Relaxed structures from a DFT study of AlH2(N(CH3)3) adsorbed on Cu(111)

They can include metastable forms and reference structures, such as a clean host or a free molecule. Learned potentials proposed many of the starting structures, and made any amorphous part.

A slab (AlC3Cu64H11N), relaxed in rev-vdW-DF2 with the first 32 atoms held:
80
Lattice="10.2041 0 0 -5.102 8.837 0 0 0 25" pbc="T T F"
Cu 1.276 0.736 6
Cu 3.826 0.736 6
Cu 6.378 0.736 6
Cu 8.929 0.736 6
Cu 0 2.946 6
Cu 2.551 2.946 6
Cu 5.102 2.946 6
Cu 7.653 2.946 6
Cu -1.276 5.155 6
Cu 1.275 5.155 6
Cu 3.826 5.155 6
Cu 6.378 5.155 6
Cu -2.551 7.364 6
Cu 0 7.364 6
Cu 2.551 7.364 6
Cu 5.102 7.364 6
Cu 0 0 8.083
Cu 2.551 0 8.083
Cu 5.102 0 8.083
Cu 7.653 0 8.083
Cu -1.276 2.209 8.083
Cu 1.275 2.209 8.083
Cu 3.826 2.209 8.083
Cu 6.378 2.209 8.083
Cu -2.551 4.418 8.083
Cu 0 4.418 8.083
Cu 2.551 4.418 8.083
Cu 5.102 4.418 8.083
Cu -3.827 6.628 8.083
Cu -1.276 6.628 8.083
Cu 1.276 6.628 8.083
Cu 3.826 6.628 8.083
Cu 2.517 1.496 10.144
Cu 1.241 3.698 10.144
Cu 3.791 3.705 10.15
Cu 6.336 3.7 10.134
Cu 2.511 5.896 10.114
Cu -1.313 8.127 10.145
Cu 1.231 8.129 10.107
Cu -0.046 1.494 10.17
Cu 5.068 1.495 10.15
Cu 7.624 1.488 10.163
Cu -1.31 3.704 10.151
Cu -2.587 5.912 10.152
Cu -0.03 5.918 10.153
Cu 5.062 5.923 10.165
Cu -3.875 8.114 10.174
Cu 3.81 8.134 10.201
Cu 2.411 7.339 12.116
Cu 6.313 0.748 12.213
Cu 1.256 0.781 12.194
Cu 3.784 0.767 12.222
Cu -0.032 3.013 12.21
Cu 2.508 2.976 12.219
Cu 5.052 2.97 12.215
Cu 7.589 3.01 12.2
Cu -1.315 5.187 12.228
Cu 1.215 5.17 12.215
Cu 3.756 5.172 12.206
Cu 6.35 5.15 12.201
Cu -2.559 7.388 12.209
Cu -0.063 7.39 12.219
Cu 8.874 0.876 12.291
Cu 5.139 7.331 12.307
H 8.92 0.9 14.034
Al 3.583 8.042 13.999
H 5.145 7.346 14.061
H 1.921 5.817 15.15
H 0.808 7.959 15.154
H 6.727 0.565 15.815
H 3.572 5.653 15.808
N 2.798 7.631 15.813
C 2.606 6.16 15.938
C 1.484 8.32 15.942
H 8.976 0.36 16.748
H 4.699 7.61 16.746
H 2.189 5.925 16.932
H 1.053 8.111 16.936
C 3.731 8.115 16.862
H 3.318 7.899 17.862

A slab (AlC3Cu64H11N), relaxed in rev-vdW-DF2 with the first 32 atoms held:
80
Lattice="10.2041 0 0 -5.102 8.837 0 0 0 25" pbc="T T F"
Cu 1.276 0.736 6
Cu 3.826 0.736 6
Cu 6.378 0.736 6
Cu 8.929 0.736 6
Cu 0 2.946 6
Cu 2.551 2.946 6
Cu 5.102 2.946 6
Cu 7.653 2.946 6
Cu -1.276 5.155 6
Cu 1.275 5.155 6
Cu 3.826 5.155 6
Cu 6.378 5.155 6
Cu -2.551 7.364 6
Cu 0 7.364 6
Cu 2.551 7.364 6
Cu 5.102 7.364 6
Cu 0 0 8.083
Cu 2.551 0 8.083
Cu 5.102 0 8.083
Cu 7.653 0 8.083
Cu -1.276 2.209 8.083
Cu 1.275 2.209 8.083
Cu 3.826 2.209 8.083
Cu 6.378 2.209 8.083
Cu -2.551 4.418 8.083
Cu 0 4.418 8.083
Cu 2.551 4.418 8.083
Cu 5.102 4.418 8.083
Cu -3.827 6.628 8.083
Cu -1.276 6.628 8.083
Cu 1.276 6.628 8.083
Cu 3.826 6.628 8.083
Cu -0.037 1.494 10.144
Cu 2.518 1.492 10.15
Cu 7.615 1.489 10.145
Cu 6.337 3.699 10.124
Cu 2.518 5.912 10.149
Cu 5.076 5.905 10.139
Cu -3.863 8.119 10.135
Cu -1.305 8.122 10.149
Cu 1.243 8.118 10.146
Cu 3.79 8.12 10.143
Cu 5.07 1.5 10.162
Cu -1.31 3.722 10.174
Cu 1.242 3.704 10.152
Cu 3.798 3.703 10.157
Cu -2.571 5.9 10.17
Cu -0.05 5.907 10.18
Cu 1.232 0.763 12.207
Cu 3.781 0.77 12.223
Cu 6.33 0.756 12.217
Cu 8.887 0.757 12.206
Cu -0.033 2.953 12.201
Cu 2.514 2.968 12.221
Cu 5.052 2.975 12.244
Cu 7.578 2.951 12.177
Cu 1.262 5.181 12.209
Cu 3.784 5.183 12.223
Cu 6.306 5.165 12.222
Cu -2.603 7.411 12.176
Cu -0.033 7.419 12.207
Cu 2.515 7.392 12.216
Cu 5.057 7.385 12.191
Cu -1.278 5.206 12.348
H -1.092 5.238 13.999
Al 7.548 4.457 14.254
H -3.984 7.38 14.608
H -2.282 7.482 15.133
H 7.652 3.183 15.227
H 4.849 5.527 15.263
C -3.294 7.182 15.44
N -3.309 5.737 15.767
C 5.51 5.325 16.118
H 5.497 4.25 16.341
H -3.606 7.771 16.32
H -1.387 5.797 16.652
C -2.41 5.502 16.925
H 5.161 5.891 16.998
H -2.419 4.438 17.186
H -2.745 6.105 17.786

A slab (AlC3Cu64H11N), relaxed in rev-vdW-DF2 with the first 32 atoms held:
80
Lattice="10.2041 0 0 -5.102 8.837 0 0 0 25" pbc="T T F"
Cu 1.276 0.736 6
Cu 3.826 0.736 6
Cu 6.378 0.736 6
Cu 8.929 0.736 6
Cu 0 2.946 6
Cu 2.551 2.946 6
Cu 5.102 2.946 6
Cu 7.653 2.946 6
Cu -1.276 5.155 6
Cu 1.275 5.155 6
Cu 3.826 5.155 6
Cu 6.378 5.155 6
Cu -2.551 7.364 6
Cu 0 7.364 6
Cu 2.551 7.364 6
Cu 5.102 7.364 6
Cu 0 0 8.083
Cu 2.551 0 8.083
Cu 5.102 0 8.083
Cu 7.653 0 8.083
Cu -1.276 2.209 8.083
Cu 1.275 2.209 8.083
Cu 3.826 2.209 8.083
Cu 6.378 2.209 8.083
Cu -2.551 4.418 8.083
Cu 0 4.418 8.083
Cu 2.551 4.418 8.083
Cu 5.102 4.418 8.083
Cu -3.827 6.628 8.083
Cu -1.276 6.628 8.083
Cu 1.276 6.628 8.083
Cu 3.826 6.628 8.083
Cu 5.065 1.495 10.14
Cu 7.607 1.5 10.101
Cu -1.31 3.696 10.146
Cu 3.795 3.702 10.139
Cu 6.34 3.704 10.141
Cu -2.586 5.912 10.146
Cu -1.311 8.121 10.146
Cu 1.246 8.124 10.146
Cu -0.014 1.491 10.152
Cu 2.512 1.493 10.165
Cu 1.238 3.701 10.161
Cu -0.036 5.912 10.151
Cu 2.516 5.915 10.161
Cu 5.065 5.917 10.168
Cu -3.881 8.131 10.215
Cu 3.803 8.105 10.153
Cu 8.804 0.81 12.114
Cu 3.823 0.762 12.204
Cu 6.323 0.767 12.212
Cu -0.063 2.988 12.221
Cu 2.523 3.007 12.204
Cu 5.064 2.969 12.214
Cu 7.599 2.979 12.214
Cu 6.353 5.149 12.205
Cu -1.313 5.175 12.224
Cu 1.222 5.185 12.23
Cu 3.76 5.152 12.205
Cu -2.561 7.369 12.196
Cu -0.037 7.386 12.224
Cu 2.481 7.397 12.221
Cu 1.319 0.829 12.298
Cu 5.039 7.286 12.306
Al 9.986 0.144 14.009
H 1.363 0.803 14.043
H 5.062 7.282 14.063
H 8.572 2.541 15.147
H 7.223 0.54 15.152
N 9.235 0.64 15.816
H 0.023 2.518 15.815
H 2.767 7.85 15.811
C 7.851 0.104 15.941
C -0.995 2.124 15.939
H 0.919 0.449 16.757
H 5.021 7.803 16.762
C 10.103 0.058 16.871
H 7.445 0.357 16.934
H -1.389 2.406 16.93
H 9.714 0.324 17.868

A slab (AlC3Cu64H11N), relaxed in rev-vdW-DF2 with the first 32 atoms held:
80
Lattice="10.2041 0 0 -5.102 8.837 0 0 0 25" pbc="T T F"
Cu 1.276 0.736 6
Cu 3.826 0.736 6
Cu 6.378 0.736 6
Cu 8.929 0.736 6
Cu 0 2.946 6
Cu 2.551 2.946 6
Cu 5.102 2.946 6
Cu 7.653 2.946 6
Cu -1.276 5.155 6
Cu 1.275 5.155 6
Cu 3.826 5.155 6
Cu 6.378 5.155 6
Cu -2.551 7.364 6
Cu 0 7.364 6
Cu 2.551 7.364 6
Cu 5.102 7.364 6
Cu 0 0 8.083
Cu 2.551 0 8.083
Cu 5.102 0 8.083
Cu 7.653 0 8.083
Cu -1.276 2.209 8.083
Cu 1.275 2.209 8.083
Cu 3.826 2.209 8.083
Cu 6.378 2.209 8.083
Cu -2.551 4.418 8.083
Cu 0 4.418 8.083
Cu 2.551 4.418 8.083
Cu 5.102 4.418 8.083
Cu -3.827 6.628 8.083
Cu -1.276 6.628 8.083
Cu 1.276 6.628 8.083
Cu 3.826 6.628 8.083
Cu 2.517 1.492 10.149
Cu 5.068 1.489 10.149
Cu 1.239 3.703 10.144
Cu 3.792 3.705 10.135
Cu -2.587 5.918 10.125
Cu -0.034 5.916 10.145
Cu 2.515 5.913 10.143
Cu 5.075 5.907 10.137
Cu 1.243 8.12 10.146
Cu 3.791 8.12 10.148
Cu -0.036 1.492 10.152
Cu 7.615 1.51 10.181
Cu -1.327 3.693 10.175
Cu 6.36 3.695 10.169
Cu -3.86 8.115 10.156
Cu -1.315 8.116 10.161
Cu 6.314 0.739 12.207
Cu 8.899 0.736 12.209
Cu 1.238 0.757 12.221
Cu 3.774 0.759 12.222
Cu -0.023 2.971 12.202
Cu 2.505 2.971 12.207
Cu 5.035 2.969 12.176
Cu -1.319 5.217 12.179
Cu 1.235 5.181 12.206
Cu 3.784 5.184 12.193
Cu 6.33 5.212 12.219
Cu -2.603 7.393 12.242
Cu -0.042 7.396 12.217
Cu 2.508 7.382 12.216
Cu 5.055 7.388 12.22
Cu 7.609 2.924 12.353
H 7.686 2.757 14.008
Al 7.54 4.498 14.258
H 4.389 3.942 14.578
H 5.1 6.169 15.132
H 5.261 2.525 15.226
H -1.525 5.083 15.227
C 4.922 3.544 15.454
N 6.091 4.404 15.758
C 5.629 5.792 16.019
H -3.705 6.434 16.219
H 4.235 3.523 16.318
H 7.129 2.854 16.761
H 4.951 5.807 16.889
C 6.77 3.871 16.967
H -2.579 4.509 17.217
H 6.059 3.843 17.81

A slab (AlC3Cu64H11N), relaxed in rev-vdW-DF2 with the first 32 atoms held:
80
Lattice="10.2041 0 0 -5.102 8.837 0 0 0 25" pbc="T T F"
Cu 1.276 0.736 6
Cu 3.826 0.736 6
Cu 6.378 0.736 6
Cu 8.929 0.736 6
Cu 0 2.946 6
Cu 2.551 2.946 6
Cu 5.102 2.946 6
Cu 7.653 2.946 6
Cu -1.276 5.155 6
Cu 1.275 5.155 6
Cu 3.826 5.155 6
Cu 6.378 5.155 6
Cu -2.551 7.364 6
Cu 0 7.364 6
Cu 2.551 7.364 6
Cu 5.102 7.364 6
Cu 0 0 8.083
Cu 2.551 0 8.083
Cu 5.102 0 8.083
Cu 7.653 0 8.083
Cu -1.276 2.209 8.083
Cu 1.275 2.209 8.083
Cu 3.826 2.209 8.083
Cu 6.378 2.209 8.083
Cu -2.551 4.418 8.083
Cu 0 4.418 8.083
Cu 2.551 4.418 8.083
Cu 5.102 4.418 8.083
Cu -3.827 6.628 8.083
Cu -1.276 6.628 8.083
Cu 1.276 6.628 8.083
Cu 3.826 6.628 8.083
Cu -0.04 1.501 10.134
Cu 2.513 1.486 10.12
Cu 5.085 1.508 10.113
Cu 7.62 1.501 10.146
Cu -1.317 8.099 10.133
Cu 1.241 8.124 10.146
Cu -1.309 3.712 10.173
Cu 1.244 3.69 10.158
Cu 3.794 3.704 10.172
Cu 6.34 3.728 10.19
Cu -2.598 5.915 10.157
Cu -0.041 5.907 10.159
Cu 2.53 5.905 10.166
Cu 5.079 5.906 10.152
Cu -3.857 8.092 10.178
Cu 3.804 8.115 10.17
Cu 3.891 0.728 12.106
Cu 1.12 0.726 12.163
Cu 6.359 0.766 12.227
Cu 8.85 0.768 12.23
Cu 2.501 3.012 12.229
Cu 5.056 2.95 12.241
Cu 7.603 2.964 12.224
Cu 1.225 5.185 12.223
Cu -0.011 7.387 12.22
Cu 2.481 7.397 12.231
Cu -0.047 2.971 12.254
Cu -1.323 5.193 12.26
Cu 3.776 5.179 12.274
Cu 6.337 5.202 12.342
Cu 5.011 7.389 12.289
Cu -2.564 7.458 12.331
H 4.983 5.918 13.217
H -2.531 5.957 13.212
Al 2.543 1.307 13.894
H 5.136 0.964 15.369
H -1.36 7.822 15.382
N 3.07 0.942 15.847
H 4.466 2.543 15.855
H -3.069 7.926 15.876
C 4.446 1.465 16.064
C -2.059 8.309 16.075
H 2.124 2.704 16.543
H 1.096 1.243 16.552
C 2.107 1.625 16.745
H 4.754 1.277 17.106
H -1.772 8.09 17.118
H 2.377 1.441 17.799
